Relaxed point defects in CdHg2STe2 (Imm2)

Each is one defect in a periodic cell, named by the atoms that it adds and removes. Nearby atoms may have rearranged, and its site needn't be the most stable one. Unless it was free, the lattice is the bulk crystal's, which may come from another functional.

S in place of one Cd atom (Cd7Hg16S9Te16, charge +2), relaxed in r2SCAN+rVV10:
48
Lattice="8.9302 0 -6.2694 -8.9302 0 -6.2694 0 13.4055 0" pbc="T T T"
Hg -0.01 4.877 -12.496
Hg 0.015 8.537 -12.489
S 0.009 0.004 -12.089
Te -0.015 2.03 -10.779
Te 0.021 11.381 -10.777
S 0.009 6.702 -10.695
Cd -2.265 6.694 -9.443
Cd 2.281 6.711 -9.441
Hg 2.35 2.046 -9.058
Hg -2.357 11.365 -9.064
Hg -2.383 2.062 -9.027
Hg 2.375 11.341 -9.024
Te -2.183 4.496 -7.662
Te 2.174 4.493 -7.69
Te -2.176 8.916 -7.697
Te 2.173 8.908 -7.66
S 2.153 0.003 -7.569
Te -6.607 4.484 -7.625
Te 6.596 4.506 -7.632
Te -6.594 8.896 -7.634
Te 6.612 8.91 -7.617
S -6.496 13.373 -7.564
S -2.143 13.403 -7.57
S 6.506 0.012 -7.549
Cd -4.346 0.008 -6.276
Cd 4.349 13.394 -6.269
Cd 0.004 0.005 -6.182
Hg -4.395 4.642 -5.91
Hg 0.005 4.59 -5.885
Hg 4.365 4.596 -5.92
Hg -4.367 8.809 -5.921
Hg -0.023 8.804 -5.883
Hg 4.385 8.751 -5.919
Te -4.417 2.206 -4.506
Te 4.397 2.18 -4.491
Te -4.406 11.225 -4.491
Te 4.41 11.191 -4.508
Te -0.001 2.199 -4.426
S -4.418 6.726 -4.449
S 0.007 6.7 -4.431
S 4.434 6.678 -4.448
Te -0.013 11.206 -4.437
Cd -2.208 6.709 -3.138
Cd 2.223 6.689 -3.137
Hg -2.209 2.039 -2.722
Hg 2.195 2.015 -2.7
Hg 2.191 11.349 -2.742
Hg -2.204 11.376 -2.698

Te in place of one Hg atom (Cd8Hg15S8Te17, charge +1, atomic moments summing to 0.6 μB), loosely relaxed in r2SCAN+rVV10:
48
Lattice="8.9302 0 -6.2694 -8.9302 0 -6.2694 0 13.4055 0" pbc="T T T"
Hg -0.024 8.97 -11.997
Te 0.007 2.402 -10.872
Te -0.012 11.399 -10.669
S -0.022 6.926 -10.417
Cd -2.308 6.736 -9.273
Cd 2.28 6.728 -9.305
Hg 2.134 2.035 -9.076
Hg -2.141 2.057 -9.094
Hg -2.27 11.304 -9.004
Hg 2.225 11.28 -8.996
Te -6.614 4.24 -7.811
Te 6.633 4.266 -7.764
S -2.207 0.029 -7.554
Te -2.289 4.472 -7.598
Te 2.285 4.473 -7.609
Te 6.747 8.799 -7.552
S 2.228 0.009 -7.546
Te -6.757 8.783 -7.53
Te -2.268 8.934 -7.524
Te 2.242 8.907 -7.529
S -6.677 13.272 -7.527
S 6.716 13.295 -7.535
Cd -4.429 0.017 -6.278
Cd 0.006 0.012 -6.254
Cd -8.911 0.101 -6.278
Cd 4.462 13.399 -6.297
Hg 0.001 4.776 -6.032
Hg -4.491 4.646 -5.857
Hg -0.016 8.823 -5.874
Hg -4.512 8.903 -5.868
Hg 4.497 8.884 -5.894
Hg 4.453 4.648 -5.836
Te 0.01 2.277 -4.564
Te -4.53 2.193 -4.48
Te 4.526 2.173 -4.501
Te -0.002 11.253 -4.452
S -4.491 6.742 -4.427
S -0.007 6.715 -4.379
S 4.486 6.749 -4.423
Te -4.476 11.29 -4.421
Te 4.456 11.269 -4.442
Cd -2.268 6.653 -3.13
Cd 2.252 6.663 -3.14
Hg 2.223 1.619 -3.04
Hg -2.206 1.66 -3.041
Hg 2.214 11.139 -2.757
Hg -2.229 11.167 -2.76
Te 0.02 5.204 -0.151

Te in place of one Cd atom (Cd7Hg16S8Te17, charge +2), relaxed in r2SCAN+rVV10:
48
Lattice="8.9302 0 -6.2694 -8.9302 0 -6.2694 0 13.4055 0" pbc="T T T"
Hg -0.004 4.756 -12.342
Hg 0.002 8.644 -12.343
Te -0.005 2.123 -10.811
Te -0.004 11.281 -10.816
S 0.005 6.701 -10.679
Cd -2.257 6.703 -9.43
Cd 2.268 6.701 -9.428
Hg 2.36 2.049 -9.065
Hg 2.353 11.328 -9.054
Hg -2.368 11.356 -9.062
Hg -2.37 2.07 -9.047
Te -2.164 4.495 -7.663
Te 2.158 4.482 -7.673
Te -2.162 8.922 -7.675
Te 2.154 8.908 -7.659
S -2.125 0.003 -7.594
Te -6.642 4.519 -7.606
Te 6.64 4.511 -7.601
Te -6.641 8.89 -7.602
Te 6.642 8.879 -7.601
S 2.136 13.399 -7.596
S -6.422 0.009 -7.496
S 6.443 13.389 -7.487
Cd -4.228 0.005 -6.169
Cd 0.007 0.001 -6.19
Cd 4.237 13.397 -6.17
Hg -4.39 4.676 -5.959
Hg 4.372 4.657 -5.96
Hg -4.379 8.75 -5.958
Hg 4.38 8.726 -5.962
Hg 0.001 4.588 -5.859
Hg -0.017 8.813 -5.855
Te -4.407 2.239 -4.5
Te 4.406 2.226 -4.5
Te -4.411 11.179 -4.495
Te 4.405 11.163 -4.502
Te -0.004 2.17 -4.4
S -4.425 6.711 -4.426
S 0.005 6.7 -4.42
S 4.435 6.693 -4.426
Te 0.006 11.233 -4.402
Cd -2.21 6.695 -3.127
Cd 2.219 6.706 -3.128
Hg -2.248 2.08 -2.727
Hg 2.24 2.093 -2.736
Hg -2.239 11.298 -2.74
Hg 2.246 11.323 -2.725
Te 0.001 0 -0.137

Hg in place of one S atom (Cd8Hg17S7Te16, charge -2), relaxed in r2SCAN+rVV10:
48
Lattice="8.9302 0 -6.2694 -8.9302 0 -6.2694 0 13.4055 0" pbc="T T T"
Te 0.045 2.164 -10.884
Hg -0.858 5.007 -10.857
Hg -0.955 8.403 -10.921
Te 0.036 11.214 -10.872
Cd -2.556 6.684 -9.391
Hg -2.14 2.013 -9.162
Hg 2.202 1.959 -9.177
Cd 2.757 6.695 -9.203
Hg 2.201 11.437 -9.174
Hg -2.14 11.39 -9.132
S -6.684 0.004 -7.668
Te 2.206 4.431 -7.675
Te 2.236 8.962 -7.665
S 6.694 0 -7.628
Te -2.346 4.46 -7.595
Te 6.975 4.507 -7.563
Te -6.985 8.904 -7.555
Te -2.326 8.926 -7.603
Te 6.964 8.909 -7.595
S -2.248 0.006 -7.549
Te -7.011 4.515 -7.498
S 2.272 13.403 -7.523
Cd 0.003 0.004 -6.293
Cd -4.522 13.399 -6.292
Hg 4.584 4.619 -6.163
Cd 4.524 13.404 -6.228
Hg 4.603 8.752 -6.134
Hg -4.659 4.594 -6.021
Hg -0.065 4.645 -5.984
Hg -4.652 8.772 -6.045
Hg -0.042 8.768 -5.993
Hg -7.574 6.768 -5.322
S 4.27 6.681 -4.558
Te -4.445 2.183 -4.505
Te 0.02 2.2 -4.532
Te 4.484 2.246 -4.512
S -4.18 6.693 -4.499
S 0.074 6.704 -4.481
Te 4.512 11.148 -4.523
Te -4.459 11.196 -4.533
Te 0.004 11.213 -4.536
Cd -2.076 6.695 -3.072
Cd 2.23 6.682 -3.044
Hg -2.22 2.171 -2.786
Hg 2.263 2.209 -2.785
Hg 2.272 11.223 -2.83
Hg -2.256 11.252 -2.8
Cd 0.018 13.386 -0.084

Hg in place of one S atom (Cd8Hg17S7Te16, charge -1, atomic moments summing to 0.7 μB), relaxed in r2SCAN+rVV10:
48
Lattice="8.9302 0 -6.2694 -8.9302 0 -6.2694 0 13.4055 0" pbc="T T T"
Hg -0.862 5.063 -11.041
Hg -0.91 8.351 -11.045
Te 0.019 2.23 -10.848
Te -0.004 11.167 -10.836
Cd -2.526 6.693 -9.41
Cd 2.811 6.685 -9.212
Hg 2.209 11.375 -9.163
Hg -2.179 1.992 -9.144
Hg 2.205 1.991 -9.146
Hg -2.187 11.418 -9.105
Te 2.189 4.45 -7.668
Te -2.313 4.476 -7.653
Te 2.223 8.928 -7.662
S -6.698 0.004 -7.603
S 6.681 0.008 -7.587
Te 6.919 4.512 -7.556
Te -6.959 8.912 -7.57
Te -2.288 8.917 -7.649
Te 6.942 8.919 -7.566
S 2.249 13.386 -7.559
S -2.259 0.01 -7.522
Te -6.995 4.505 -7.518
Cd 0.006 13.403 -6.286
Cd -4.518 0.001 -6.232
Cd 4.478 13.391 -6.225
Hg -4.631 4.615 -6.062
Hg 4.532 4.603 -6.126
Hg -4.616 8.761 -6.078
Hg 4.565 8.758 -6.118
Hg -0.077 4.644 -5.974
Hg -0.043 8.759 -5.976
Hg -7.455 6.763 -5.369
S 4.291 6.682 -4.552
Te -4.447 2.225 -4.493
Te 0.009 2.199 -4.526
Te 4.462 2.225 -4.504
S -4.129 6.694 -4.513
S 0.078 6.699 -4.472
Te 4.488 11.148 -4.51
Te -4.449 11.167 -4.515
Te 0.002 11.204 -4.527
Cd -2.047 6.714 -3.054
Cd 2.241 6.684 -3.051
Hg -2.217 2.139 -2.783
Hg 2.246 2.169 -2.78
Hg -2.241 11.293 -2.789
Hg 2.259 11.272 -2.813
Cd -0.005 13.395 -0.051

Hg in place of one Te atom (Cd8Hg17S8Te15, charge -2), relaxed in r2SCAN+rVV10:
48
Lattice="8.9302 0 -6.2694 -8.9302 0 -6.2694 0 13.4055 0" pbc="T T T"
Hg -0.029 8.869 -12.036
Hg -1.015 2.466 -11.591
Te 0.046 11.272 -10.657
S -0.057 6.684 -10.607
Hg 1.481 1.183 -10.175
Cd -2.315 6.6 -9.312
Cd 2.186 6.565 -9.23
Hg -2.217 11.43 -8.91
Hg 2.276 11.364 -8.831
Hg -0.675 2.324 -8.675
Te 2.157 4.221 -7.721
Te 6.477 4.592 -7.743
Te 2.225 8.843 -7.552
Te -6.742 8.871 -7.577
Te -2.233 8.89 -7.604
Te 6.727 8.889 -7.599
S -6.52 13.397 -7.646
S -2.162 0.073 -7.471
S 2.342 0.085 -7.476
Te -6.687 4.391 -7.539
Te -2.412 4.487 -7.483
S 6.815 13.357 -7.445
Hg 8.799 5.092 -6.32
Cd -8.652 0.085 -6.24
Cd 0.104 0.05 -6.233
Cd -4.352 0.152 -6.207
Cd 4.516 0.181 -6.161
Hg -0.009 4.805 -6.08
Hg 4.203 4.455 -5.884
Hg -4.476 8.831 -5.911
Hg -0.021 8.845 -5.852
Hg 4.495 8.774 -5.879
Hg -4.514 4.521 -5.645
Te -0.017 2.297 -4.48
Te 4.566 11.23 -4.483
Te -4.527 11.264 -4.458
S 4.433 6.65 -4.423
S 0.037 6.731 -4.363
S -4.576 6.785 -4.37
Te -0.001 11.264 -4.416
Te 4.866 2.26 -4.268
Te -4.643 2.13 -4.214
Cd -2.279 6.778 -3.223
Hg 2.363 2.016 -3.07
Cd 2.269 6.626 -3.03
Hg -2.223 1.983 -2.784
Hg 2.316 11.274 -2.823
Hg -2.311 11.361 -2.763

Hg in place of one Te atom (Cd8Hg17S8Te15, charge -4), relaxed in r2SCAN+rVV10:
48
Lattice="8.9302 0 -6.2694 -8.9302 0 -6.2694 0 13.4055 0" pbc="T T T"
Hg -0.057 8.829 -12.221
Hg -1.38 2.137 -11.456
Hg 0.61 4.227 -10.894
Te -0.005 11.235 -10.719
Hg 1.571 1.451 -10.616
S -0.038 6.904 -10.598
Cd -2.247 6.706 -9.325
Cd 2.181 6.725 -9.264
Hg -2.245 11.419 -8.98
Hg 2.183 11.467 -8.902
Hg -0.455 2.067 -8.598
S -6.648 0.045 -7.674
Te 2.252 4.385 -7.702
Te -2.335 4.463 -7.653
Te -6.726 8.891 -7.678
Te 6.678 8.913 -7.724
Te -2.284 8.927 -7.558
S 6.719 13.375 -7.615
S 2.324 0.131 -7.528
Te -6.964 4.548 -7.516
Te 2.23 8.956 -7.539
Te 6.996 4.621 -7.413
S -2.291 13.373 -7.444
Cd -8.835 0.006 -6.295
Cd 0.053 0.073 -6.324
Cd -4.487 0.089 -6.225
Cd 4.488 0.154 -6.224
Hg 4.492 4.518 -6.107
Hg -0.017 4.715 -6.092
Hg -4.591 4.49 -6.024
Hg -4.544 8.698 -5.885
Hg 4.528 8.745 -5.903
Hg -0.037 8.776 -5.863
Te -0.047 2.256 -4.495
Te -4.627 11.191 -4.514
Te 4.534 11.23 -4.527
Te 0 11.26 -4.496
S -4.538 6.636 -4.388
S -0.016 6.692 -4.389
S 4.485 6.668 -4.437
Te -4.52 2.194 -4.321
Te 4.708 2.248 -4.335
Cd -2.306 6.562 -3.105
Cd 2.273 6.585 -3.124
Hg 2.304 2.295 -2.953
Hg -2.347 11.398 -2.922
Hg 2.287 11.36 -2.844
Hg -2.238 2.286 -2.706

Hg in place of one Te atom (Cd8Hg17S8Te15, charge -1, atomic moments summing to 0.6 μB), loosely relaxed in r2SCAN+rVV10:
48
Lattice="8.9302 0 -6.2694 -8.9302 0 -6.2694 0 13.4055 0" pbc="T T T"
Hg -0.003 9.021 -12.004
Hg -0.408 2.349 -11.776
S -0.005 6.747 -10.63
Te 0.045 11.463 -10.625
Hg 1.439 1.88 -9.333
Cd 2.248 6.622 -9.3
Cd -2.258 6.653 -9.321
Hg -1.242 2.126 -8.88
Hg -2.271 11.444 -8.926
Hg 2.34 11.431 -8.874
Te 6.504 4.51 -7.664
S -6.593 0.003 -7.649
Te -6.654 4.398 -7.608
Te 2.26 4.377 -7.599
Te -6.748 8.855 -7.557
Te -2.176 8.923 -7.606
Te 2.228 8.897 -7.609
Te 6.748 8.871 -7.567
S 6.654 13.311 -7.62
Te -2.349 4.481 -7.519
S -2.2 0.052 -7.398
S 2.312 0.06 -7.393
Cd -4.446 0.139 -6.2
Cd 4.527 0.154 -6.142
Cd 0.067 13.393 -6.149
Hg -0.001 4.739 -6.033
Hg -4.443 8.744 -5.978
Hg 0.032 8.796 -5.852
Hg 4.473 8.754 -5.925
Hg -4.516 4.468 -5.7
Hg 4.339 4.451 -5.725
Te -0.037 2.268 -4.47
Te -4.555 11.205 -4.54
Te 4.553 11.205 -4.492
S -4.493 6.724 -4.402
S 0.024 6.705 -4.354
S 4.468 6.692 -4.386
Te 0.027 11.197 -4.381
Te -4.834 2.114 -4.246
Te 4.925 2.173 -4.228
Hg 2.376 2.011 -3.1
Cd 2.262 6.643 -3.062
Cd -2.249 6.716 -3.147
Hg -2.345 2.007 -2.889
Hg -2.349 11.231 -2.867
Hg 2.36 11.246 -2.782
Cd 0.067 13.239 -0.296
Hg -0.069 5.21 -0.116

Hg in place of one Te atom (Cd8Hg17S8Te15, charge -3, atomic moments summing to 0.6 μB), loosely relaxed in r2SCAN+rVV10:
48
Lattice="8.9302 0 -6.2694 -8.9302 0 -6.2694 0 13.4055 0" pbc="T T T"
Hg -0.058 8.868 -12.23
Hg -1.375 2.125 -11.559
Hg 0.379 4.327 -11.042
Te 0.061 11.273 -10.748
S -0.019 6.976 -10.566
Hg 1.47 1.465 -10.215
Cd -2.251 6.706 -9.351
Cd 2.213 6.696 -9.271
Hg -2.172 11.437 -9.022
Hg 2.256 11.435 -8.917
Hg -0.719 2.189 -8.612
S -6.599 0.045 -7.652
Te 2.22 4.337 -7.743
Te -6.71 8.869 -7.652
Te 6.664 8.884 -7.699
Te -2.295 4.498 -7.59
Te -2.273 8.945 -7.594
Te 2.288 8.939 -7.559
S 6.719 13.337 -7.628
S -2.16 0.013 -7.471
S 2.322 0.105 -7.52
Te -6.99 4.492 -7.513
Te 6.91 4.584 -7.517
Cd -8.768 0.073 -6.276
Cd -4.392 0.11 -6.273
Cd 0.124 0.008 -6.23
Cd 4.504 0.143 -6.232
Hg 4.445 4.529 -6.123
Hg -4.629 4.505 -6.039
Hg 0.065 4.72 -6.019
Hg -4.509 8.719 -5.892
Hg -0.003 8.78 -5.944
Hg 4.532 8.757 -5.839
Te -4.575 11.218 -4.557
Te -0.064 2.243 -4.485
Te 0.018 11.202 -4.456
Te 4.545 11.252 -4.494
Te -4.651 2.181 -4.376
Te 4.729 2.265 -4.358
S -4.53 6.638 -4.426
S 4.465 6.636 -4.426
S -0.002 6.723 -4.398
Cd -2.299 6.587 -3.15
Cd 2.251 6.589 -3.099
Hg 2.3 2.231 -2.928
Hg -2.342 11.342 -2.896
Hg 2.3 11.319 -2.806
Hg -2.325 2.196 -2.722

Cd in place of one S atom (Cd9Hg16S7Te16, charge +4), relaxed in r2SCAN+rVV10:
48
Lattice="8.9302 0 -6.2694 -8.9302 0 -6.2694 0 13.4055 0" pbc="T T T"
Te 0.008 2.058 -10.754
Te -0.024 11.363 -10.676
Hg -2.443 1.87 -9.17
Hg 2.462 1.897 -9.132
Hg -2.323 11.395 -9.088
Hg 2.28 11.379 -9.125
Cd 0.011 4.268 -9.039
Cd -3.05 6.799 -8.955
Cd 3.068 6.805 -8.943
Te -6.519 4.524 -7.673
S -6.708 0.004 -7.641
S 6.724 0.03 -7.638
Te -2.384 4.443 -7.629
Te 2.386 4.46 -7.604
Te 6.532 4.545 -7.637
Te -6.615 8.872 -7.593
Te 6.599 8.911 -7.639
Te -2.141 8.999 -7.649
Te 2.133 9.004 -7.648
S -2.204 0.004 -7.532
S 2.224 13.396 -7.549
Cd -4.5 13.391 -6.413
Cd 4.512 13.364 -6.419
Cd 0.018 0.006 -6.264
Hg -4.356 9.058 -5.95
Hg 4.362 9.051 -5.966
Hg -0.018 4.599 -5.835
Hg -0.006 8.851 -5.85
Hg -4.715 4.69 -5.535
Hg 4.704 4.657 -5.499
Te 4.372 2.126 -4.599
Te -4.388 2.161 -4.604
Te -0.014 2.203 -4.503
S 0.004 6.718 -4.507
S -4.217 6.875 -4.511
S 4.231 6.873 -4.519
Te 0.009 11.252 -4.485
Te -4.447 11.371 -4.485
Te 4.432 11.351 -4.48
Cd -2.069 6.732 -3.115
Cd 2.085 6.74 -3.124
Hg -2.238 2.116 -2.813
Hg 2.203 2.077 -2.825
Hg -2.216 11.319 -2.833
Hg 2.214 11.259 -2.8
Hg 0.014 4.026 -0.22
Cd 0.009 13.252 -0.187
Hg -0.023 9.41 -0.032

Cd in place of one S atom (Cd9Hg16S7Te16, charge -2), relaxed in r2SCAN+rVV10:
48
Lattice="8.9302 0 -6.2694 -8.9302 0 -6.2694 0 13.4055 0" pbc="T T T"
Hg -0.24 4.29 -12.182
Hg 0.084 8.191 -10.858
Te 0.001 11.101 -10.774
Te -0.052 1.771 -10.727
Cd 0.159 5.538 -9.888
Cd -2.316 6.966 -9.864
Cd 2.496 7.151 -9.789
Hg 2.182 11.416 -9.062
Hg -2.264 2.222 -9.019
Hg 2.165 2.2 -9.045
Hg -2.143 11.476 -9.031
Te 6.592 4.47 -7.75
Te 2.192 4.716 -7.754
Te -2.316 4.724 -7.724
Te -2.209 8.929 -7.695
S -6.701 13.335 -7.657
Te 2.342 8.972 -7.569
S 6.666 13.313 -7.615
S -2.267 0.097 -7.488
S 2.257 0.078 -7.531
Te -6.787 4.534 -7.548
Te -7.009 8.859 -7.375
Te 7.104 8.877 -7.355
Cd 0.011 0.036 -6.266
Hg -4.517 8.803 -6.193
Cd -4.541 13.331 -6.25
Cd 4.485 13.376 -6.22
Hg 4.668 8.869 -6.065
Hg -0.071 4.635 -5.998
Hg 0.011 8.793 -5.973
Hg -4.492 4.622 -5.892
Hg 4.42 4.679 -5.937
Te -4.527 2.159 -4.515
Te 0.016 2.236 -4.489
Te 4.442 2.225 -4.508
S 0.037 6.713 -4.456
S -4.16 6.786 -4.519
S 4.253 6.791 -4.488
Te -4.482 11.144 -4.477
Te -0.024 11.231 -4.508
Te 4.501 11.21 -4.409
Cd 2.168 6.808 -3.018
Cd -2.093 6.872 -3.027
Hg -2.268 1.978 -2.851
Hg -2.277 11.067 -2.758
Hg 2.217 11.068 -2.786
Hg 2.261 2.137 -2.72
Cd 0.002 13.166 -0.144

Cd in place of one S atom (Cd9Hg16S7Te16, charge -4), relaxed in r2SCAN+rVV10:
48
Lattice="8.9302 0 -6.2694 -8.9302 0 -6.2694 0 13.4055 0" pbc="T T T"
Te -0.025 11.166 -10.894
Te 0.002 2.265 -10.819
Cd 0 5.152 -10.459
Hg 0.034 8.216 -10.197
Cd -2.277 6.533 -9.657
Cd 2.289 6.597 -9.598
Hg 2.13 11.243 -9.112
Hg 2.111 2.021 -9
Hg -2.158 2.107 -9.022
Hg -2.112 11.306 -9.039
S 6.714 0.021 -7.663
Te -2.3 8.798 -7.652
S -6.724 13.396 -7.659
Te 2.295 4.478 -7.552
Te 2.374 8.81 -7.588
Te -6.906 8.957 -7.559
Te -6.971 4.446 -7.526
Te -2.348 4.505 -7.489
Te 6.955 4.46 -7.54
Te 6.939 8.95 -7.543
S 2.249 13.322 -7.524
S -2.245 13.391 -7.518
Cd -4.551 13.371 -6.316
Cd 4.544 13.389 -6.312
Cd 0.005 13.355 -6.248
Hg -4.68 4.563 -5.965
Hg 4.627 4.619 -6.018
Hg -4.572 8.72 -6.041
Hg 0.015 8.734 -6.024
Hg 4.65 8.768 -5.964
Hg -0.009 4.572 -5.901
Te -4.588 2.117 -4.487
Te 0.02 2.122 -4.468
Te 4.548 2.161 -4.516
Te -4.529 11.183 -4.543
Te -0.03 11.162 -4.502
Te 4.566 11.231 -4.507
S -4.341 6.671 -4.45
S -0.004 6.691 -4.417
S 4.321 6.683 -4.444
Cd -2.222 6.708 -3.029
Cd 2.204 6.689 -3.016
Hg -2.334 2.222 -2.833
Hg 2.354 2.199 -2.784
Hg -2.349 11.234 -2.786
Hg 2.306 11.226 -2.85
Hg 0.006 6.813 -0.191
Cd -0.009 0.021 -0.006

Cd in place of one S atom (Cd9Hg16S7Te16, charge +3, atomic moments summing to 0.5 μB), relaxed in r2SCAN+rVV10:
48
Lattice="8.9302 0 -6.2694 -8.9302 0 -6.2694 0 13.4055 0" pbc="T T T"
Hg 0.023 4.611 -12.258
Te 0.008 2.068 -10.755
Te -0.027 11.343 -10.666
Cd 0.022 4.925 -9.484
Hg -2.318 1.908 -9.169
Hg 2.342 1.911 -9.173
Hg -2.342 11.359 -9.078
Hg 2.276 11.351 -9.094
Cd -3.028 6.731 -9.029
Cd 2.998 6.709 -9.038
Te -2.226 4.425 -7.676
Te -2.172 8.935 -7.659
Te 2.146 8.927 -7.675
S 6.713 0 -7.589
Te 2.252 4.412 -7.642
Te -6.663 4.503 -7.63
Te 6.687 4.542 -7.605
Te -6.598 8.862 -7.601
Te 6.593 8.899 -7.622
S -6.69 13.383 -7.591
S 2.245 13.388 -7.553
S -2.223 13.387 -7.542
Cd -4.474 0.026 -6.336
Cd 4.495 0.001 -6.341
Cd 0.016 13.389 -6.299
Hg -0.006 8.835 -5.874
Hg 4.346 8.941 -5.933
Hg -4.358 8.967 -5.897
Hg -4.588 4.594 -5.797
Hg 0.001 4.597 -5.823
Hg 4.616 4.567 -5.752
Te 4.377 2.139 -4.502
Te -4.361 2.176 -4.512
Te -0.013 2.168 -4.508
S -0.007 6.721 -4.483
S -4.224 6.757 -4.547
S 4.21 6.751 -4.547
Te 0.002 11.237 -4.485
Te -4.455 11.323 -4.486
Te 4.423 11.291 -4.498
Cd -2.11 6.724 -3.111
Cd 2.093 6.703 -3.111
Hg 2.158 2.05 -2.774
Hg -2.23 11.322 -2.817
Hg 2.218 11.276 -2.791
Hg -2.175 2.099 -2.738
Cd 0.013 13.342 -0.112
Hg -0.006 9.385 -0.025

Cd in place of one S atom (Cd9Hg16S7Te16, charge -1, atomic moments summing to 0.5 μB), loosely relaxed in r2SCAN+rVV10:
48
Lattice="8.9302 0 -6.2694 -8.9302 0 -6.2694 0 13.4055 0" pbc="T T T"
Hg -0.389 4.546 -12.12
Te -0.069 1.86 -10.82
Te -0.017 11.058 -10.838
Hg 0.402 8.182 -10.736
Cd 0.139 5.536 -9.743
Cd -2.378 6.855 -9.672
Cd 2.681 7.106 -9.464
Hg 2.161 2.164 -9.154
Hg 2.156 11.481 -9.175
Hg -2.272 2.175 -9.111
Hg -2.136 11.526 -9.109
Te 6.562 4.448 -7.828
Te 2.148 4.682 -7.762
Te -2.357 4.622 -7.676
Te -2.172 8.96 -7.732
S -6.69 13.315 -7.675
S 2.243 0.09 -7.577
S 6.652 13.285 -7.619
S -2.266 0.095 -7.52
Te -6.876 4.553 -7.529
Te 2.347 9.099 -7.51
Te -7.017 8.83 -7.392
Te 7.15 8.814 -7.334
Cd 0.007 0.012 -6.302
Hg -4.515 8.864 -6.26
Cd -4.531 13.315 -6.276
Cd 4.458 13.373 -6.255
Hg 4.722 8.92 -6.067
Hg 0.004 8.774 -5.961
Hg -0.122 4.602 -5.932
Hg -4.614 4.651 -5.881
Hg 4.528 4.681 -5.925
Te -4.508 2.166 -4.558
S -4.171 6.826 -4.568
Te 0.027 2.196 -4.494
Te 4.384 2.234 -4.537
S 0.041 6.703 -4.458
S 4.277 6.797 -4.523
Te -4.448 11.142 -4.474
Te -0.042 11.219 -4.51
Te 4.477 11.239 -4.404
Cd -2.111 6.876 -3.054
Cd 2.194 6.791 -3.031
Hg -2.264 1.917 -2.876
Hg 2.191 11.042 -2.78
Hg 2.245 2.153 -2.67
Hg -2.26 11.013 -2.714
Cd 0.004 13.176 -0.16

Cd in place of one S atom (Cd9Hg16S7Te16, charge -3, atomic moments summing to 0.5 μB), relaxed in r2SCAN+rVV10:
48
Lattice="8.9302 0 -6.2694 -8.9302 0 -6.2694 0 13.4055 0" pbc="T T T"
Te -0.003 11.093 -10.901
Te -0.002 2.253 -10.839
Cd -0.317 5.125 -10.566
Hg 0.135 8.14 -10.117
Cd -2.383 6.52 -9.434
Cd 2.418 6.776 -9.362
Hg 2.124 1.939 -9.066
Hg -2.205 2.108 -9.088
Hg 2.144 11.269 -9.128
Hg -2.09 11.374 -9.076
S 6.733 0.02 -7.66
Te 2.168 4.49 -7.681
Te -2.263 8.836 -7.672
Te -6.994 4.409 -7.571
Te -6.845 8.961 -7.627
S -6.708 13.362 -7.643
S -2.253 0.009 -7.541
Te 6.929 4.478 -7.532
Te 2.447 8.941 -7.452
Te 6.991 8.889 -7.531
S 2.236 13.324 -7.52
Te -2.444 4.427 -7.429
Cd -4.533 13.351 -6.298
Cd -0.02 13.377 -6.257
Cd 4.549 13.4 -6.333
Hg 4.533 4.651 -6.141
Hg -4.559 8.753 -6.06
Hg 0.028 8.726 -6.009
Hg -4.8 4.554 -5.905
Hg -0.069 4.598 -5.925
Hg 4.776 8.76 -5.873
Te 4.511 2.204 -4.588
Te -4.547 2.103 -4.465
Te 0.052 2.148 -4.49
S 4.336 6.645 -4.456
S -4.382 6.687 -4.462
Te -4.484 11.168 -4.511
Te -0.054 11.172 -4.521
Te 4.585 11.257 -4.506
S -0.016 6.686 -4.423
Cd -2.242 6.685 -3.047
Cd 2.209 6.665 -3.049
Hg 2.284 11.251 -2.917
Hg 2.381 2.137 -2.784
Hg -2.26 2.218 -2.836
Hg -2.307 11.213 -2.738
Hg 0.184 6.832 -0.184
Cd 0.004 13.38 -0.014

Cd in place of one Te atom (Cd9Hg16S8Te15, charge +4), relaxed in r2SCAN+rVV10:
48
Lattice="8.9302 0 -6.2694 -8.9302 0 -6.2694 0 13.4055 0" pbc="T T T"
Hg -0.022 9.16 -12.274
S 0.007 6.666 -10.734
Te -0.003 11.369 -10.628
Cd -2.429 6.872 -9.494
Cd 2.443 6.873 -9.478
Hg 2.327 11.241 -9.076
Hg -2.352 11.273 -9.099
Cd 0.011 4.897 -8.929
Hg -2.721 2.01 -8.659
Hg 2.739 2.018 -8.691
Te -6.592 4.4 -7.704
Te 6.585 4.427 -7.687
Te -2.388 4.547 -7.595
Te 2.408 4.547 -7.587
Te -6.727 8.801 -7.614
Te 6.708 8.849 -7.645
Te -2.126 8.888 -7.644
Te 2.098 8.873 -7.616
S -6.68 13.355 -7.626
S 6.698 13.375 -7.609
S -2.247 13.29 -7.519
S 2.27 13.302 -7.536
Cd -4.52 13.218 -6.279
Cd 4.528 13.195 -6.284
Cd 0.019 13.296 -6.327
Hg -4.417 8.834 -6.116
Hg 4.413 8.817 -6.126
Hg -0.036 8.769 -5.787
Hg -0.001 4.517 -5.748
Hg -4.795 4.619 -5.595
Hg 4.794 4.577 -5.552
Te 4.508 2.048 -4.552
Te -4.485 2.085 -4.575
Te -0.007 2.069 -4.553
S -4.359 6.789 -4.512
S 4.367 6.777 -4.519
Te -4.444 11.113 -4.49
Te 4.416 11.095 -4.49
Te 0.003 11.2 -4.481
S 0.001 6.641 -4.427
Cd 2.214 6.655 -3.151
Cd -2.207 6.673 -3.141
Hg -2.221 2 -2.872
Hg 2.213 1.97 -2.901
Hg 2.216 11.201 -2.792
Hg -2.233 11.266 -2.829
Cd 0.014 12.983 -0.323
Hg 0.005 5.118 -0.213
